Relaxed surfaces of V2FeB2 (P4/mbm)

Miller indices refer to the conventional cell with roughly a = 5.5 Å, c = 3.1 Å. A slab's termination, or an adsorbate's site, needn't be the most stable one. Unless it was free, the lattice is the bulk crystal's, which may come from another functional.

A (001) slab (12 B, 6 Fe and 12 V atoms), relaxed in RPBE with the first 16 atoms held:
30
Lattice="5.5839 0 0 0 5.5839 0 0 0 22.2603" pbc="T T F"
Fe 0 0 6.035
Fe 2.792 2.792 6.035
B 3.403 0.611 6.131
B 0.611 2.18 6.131
B 4.973 3.403 6.131
B 2.18 4.973 6.131
V 1.785 1.007 7.537
V 4.577 1.785 7.537
V 1.007 3.799 7.537
V 3.799 4.577 7.537
Fe 0 0 9.11
B 3.424 0.632 9.11
B 0.632 2.16 9.11
Fe 2.792 2.792 9.11
B 4.952 3.424 9.11
B 2.16 4.952 9.11
V 1.798 0.994 10.64
V 4.59 1.798 10.64
V 0.994 3.786 10.64
V 3.786 4.59 10.64
B 3.428 0.636 12.187
B 0.636 2.156 12.187
B 4.948 3.428 12.187
B 2.156 4.948 12.187
Fe 0 0 12.31
Fe 2.792 2.792 12.309
V 1.816 0.977 13.65
V 4.607 1.816 13.65
V 0.977 3.768 13.65
V 3.768 4.607 13.65

A (001) slab (12 B, 6 Fe and 12 V atoms), relaxed in RPBE with the first 14 atoms held:
30
Lattice="5.5839 0 0 0 5.5839 0 0 0 22.2603" pbc="T T F"
V 1.816 0.977 6.101
V 4.607 1.816 6.101
V 0.977 3.768 6.101
V 3.768 4.607 6.101
Fe 0 0 7.443
Fe 2.792 2.792 7.445
B 3.428 0.636 7.564
B 0.636 2.155 7.564
B 4.948 3.428 7.564
B 2.155 4.948 7.564
V 1.801 0.991 9.11
V 4.593 1.801 9.11
V 0.991 3.783 9.11
V 3.783 4.593 9.11
Fe 0 0 10.603
Fe 2.792 2.792 10.603
B 3.422 0.63 10.65
B 0.63 2.162 10.65
B 4.954 3.422 10.65
B 2.162 4.954 10.65
V 1.784 1.008 12.213
V 4.576 1.784 12.213
V 1.008 3.8 12.213
V 3.8 4.576 12.213
B 3.403 0.611 13.619
B 0.611 2.18 13.619
B 4.973 3.403 13.619
B 2.18 4.973 13.619
Fe 0 0 13.704
Fe 2.792 2.792 13.704

A (001) slab with H added as an adsorbate (24 B, 12 Fe, 1 H and 24 V atoms), relaxed in RPBE with the first 32 atoms held:
61
Lattice="5.5839 5.5839 0 -5.5839 5.5839 0 0 0 22.2603" pbc="T T F"
Fe 0 0 6.035
Fe -2.792 2.792 6.035
Fe 2.792 2.792 6.035
Fe 0 5.584 6.035
B 0.611 2.18 6.131
B -0.611 3.403 6.131
B -3.403 4.973 6.131
B 2.18 4.973 6.131
B -2.18 6.195 6.131
B 3.403 6.195 6.131
B 0.611 7.764 6.131
B -0.611 8.987 6.131
V -1.007 1.785 7.537
V 1.007 3.799 7.537
V -1.785 4.577 7.537
V 3.799 4.577 7.537
V -3.799 6.591 7.537
V 1.785 6.591 7.537
V -1.007 7.369 7.537
V 1.007 9.383 7.537
Fe 0 0 9.11
B 0.632 2.16 9.11
Fe -2.792 2.792 9.11
Fe 2.792 2.792 9.11
B -0.632 3.424 9.11
B -3.424 4.952 9.11
B 2.16 4.952 9.11
Fe 0 5.584 9.11
B -2.16 6.216 9.11
B 3.424 6.216 9.11
B 0.632 7.744 9.11
B -0.632 9.008 9.11
V -0.994 1.798 10.637
V 0.994 3.786 10.641
V -1.793 4.593 10.641
V 3.782 4.587 10.639
V -3.782 6.583 10.641
V 1.795 6.574 10.639
V -0.995 7.38 10.645
V 0.992 9.368 10.635
B 0.635 2.158 12.18
B -0.634 3.427 12.18
B -3.429 4.947 12.156
B 2.154 4.946 12.191
B -2.157 6.218 12.201
B 3.426 6.218 12.183
B 0.64 7.745 12.185
B -0.631 9.016 12.185
Fe -0.003 0.002 12.277
Fe -2.79 2.79 12.277
Fe -0.002 5.591 12.323
Fe -2.784 8.374 12.323
V -0.979 1.813 13.645
V 3.774 4.61 13.65
V 1.818 6.566 13.65
V -0.959 7.417 13.646
V 0.969 3.76 13.65
V -1.837 4.581 13.658
V -3.795 6.539 13.657
V 0.986 9.363 13.666
H -3.378 4.998 14.734

A (001) slab with H added as an adsorbate (24 B, 12 Fe, 1 H and 24 V atoms), relaxed in RPBE with the first 32 atoms held:
61
Lattice="5.5839 5.5839 0 -5.5839 5.5839 0 0 0 22.2603" pbc="T T F"
Fe 0 0 6.035
Fe -2.792 2.792 6.035
Fe 2.792 2.792 6.035
Fe 0 5.584 6.035
B 0.611 2.18 6.131
B -0.611 3.403 6.131
B -3.403 4.973 6.131
B 2.18 4.973 6.131
B -2.18 6.195 6.131
B 3.403 6.195 6.131
B 0.611 7.764 6.131
B -0.611 8.987 6.131
V -1.007 1.785 7.537
V 1.007 3.799 7.537
V -1.785 4.577 7.537
V 3.799 4.577 7.537
V -3.799 6.591 7.537
V 1.785 6.591 7.537
V -1.007 7.369 7.537
V 1.007 9.383 7.537
Fe 0 0 9.11
B 0.632 2.16 9.11
Fe -2.792 2.792 9.11
Fe 2.792 2.792 9.11
B -0.632 3.424 9.11
B -3.424 4.952 9.11
B 2.16 4.952 9.11
Fe 0 5.584 9.11
B -2.16 6.216 9.11
B 3.424 6.216 9.11
B 0.632 7.744 9.11
B -0.632 9.008 9.11
V -0.994 1.798 10.642
V 0.994 3.786 10.642
V -1.797 4.588 10.64
V 3.787 4.589 10.637
V -3.787 6.579 10.64
V 1.797 6.579 10.637
V -0.994 7.382 10.636
V 0.994 9.369 10.636
B 0.638 2.153 12.19
B -0.638 3.431 12.19
B -3.429 4.947 12.176
B 2.159 4.952 12.173
B -2.154 6.221 12.176
B 3.425 6.216 12.173
B 0.636 7.739 12.186
B -0.636 9.012 12.186
Fe -2.792 2.794 12.316
Fe -5.581 5.584 12.317
Fe -0.003 5.584 12.317
Fe -2.792 8.374 12.316
V -1.836 4.628 13.649
V 3.763 4.613 13.643
V -3.748 6.54 13.649
V 1.821 6.555 13.643
V -0.977 7.4 13.65
V 0.977 9.352 13.65
V -0.979 1.814 13.66
V 0.979 3.77 13.66
H 0 2.792 14.87

A (001) slab with S added as an adsorbate (24 B, 12 Fe, 1 S and 24 V atoms, net moment 0.7 μB), relaxed in RPBE with the first 32 atoms held:
61
Lattice="5.5839 5.5839 0 -5.5839 5.5839 0 0 0 22.2603" pbc="T T F"
Fe 0 0 6.035
Fe -2.792 2.792 6.035
Fe 2.792 2.792 6.035
Fe 0 5.584 6.035
B 0.611 2.18 6.131
B -0.611 3.403 6.131
B -3.403 4.973 6.131
B 2.18 4.973 6.131
B -2.18 6.195 6.131
B 3.403 6.195 6.131
B 0.611 7.764 6.131
B -0.611 8.987 6.131
V -1.007 1.785 7.537
V 1.007 3.799 7.537
V -1.785 4.577 7.537
V 3.799 4.577 7.537
V -3.799 6.591 7.537
V 1.785 6.591 7.537
V -1.007 7.369 7.537
V 1.007 9.383 7.537
Fe 0 0 9.11
B 0.632 2.16 9.11
Fe -2.792 2.792 9.11
Fe 2.792 2.792 9.11
B -0.632 3.424 9.11
B -3.424 4.952 9.11
B 2.16 4.952 9.11
Fe 0 5.584 9.11
B -2.16 6.216 9.11
B 3.424 6.216 9.11
B 0.632 7.744 9.11
B -0.632 9.008 9.11
V -0.992 1.798 10.642
V 0.977 3.795 10.641
V -1.798 4.592 10.641
V 3.795 4.607 10.641
V -3.795 6.561 10.641
V 1.798 6.575 10.642
V -0.977 7.373 10.641
V 0.991 9.37 10.642
Fe 2.792 2.792 12.082
B 0.637 2.147 12.191
B -0.623 3.424 12.197
B 2.148 4.947 12.191
B -3.424 4.96 12.197
B -2.147 6.22 12.191
B 3.424 6.207 12.197
B 0.623 7.744 12.197
B -0.637 9.021 12.191
Fe 0 0 12.314
Fe -2.792 2.792 12.274
Fe 0.001 5.584 12.314
V -0.988 1.794 13.626
V -1.794 4.596 13.626
V 1.794 6.572 13.626
V 0.988 9.374 13.627
V 1.043 3.711 13.683
V 3.711 4.542 13.683
V -3.711 6.626 13.683
V -1.042 7.457 13.682
S 2.792 2.791 15.095
